Relaxed crystal structures

ErSiO (R-3m), relaxed in r2SCAN:
{"group": "R-3m", "cell": {"a": 3.744, "c": 24.689}, "sites": [["Er", "6c", 0, 0, 0.2235], ["Si", "6c", 0, 0, 0.3532], ["O", "6c", 0, 0, 0.1316]]}

SmGeO (R-3m), relaxed in r2SCAN:
{"group": "R-3m", "cell": {"a": 3.919, "c": 25.261}, "sites": [["Sm", "6c", 0, 0, 0.1091], ["Ge", "6c", 0, 0, 0.3542], ["O", "6c", 0, 0, 0.2007]]}

SmGeO (R-3m), relaxed in r2SCAN:
{"group": "R-3m", "cell": {"a": 3.917, "c": 25.573}, "sites": [["Sm", "6c", 0, 0, 0.2239], ["Ge", "6c", 0, 0, 0.3547], ["O", "6c", 0, 0, 0.1317]]}
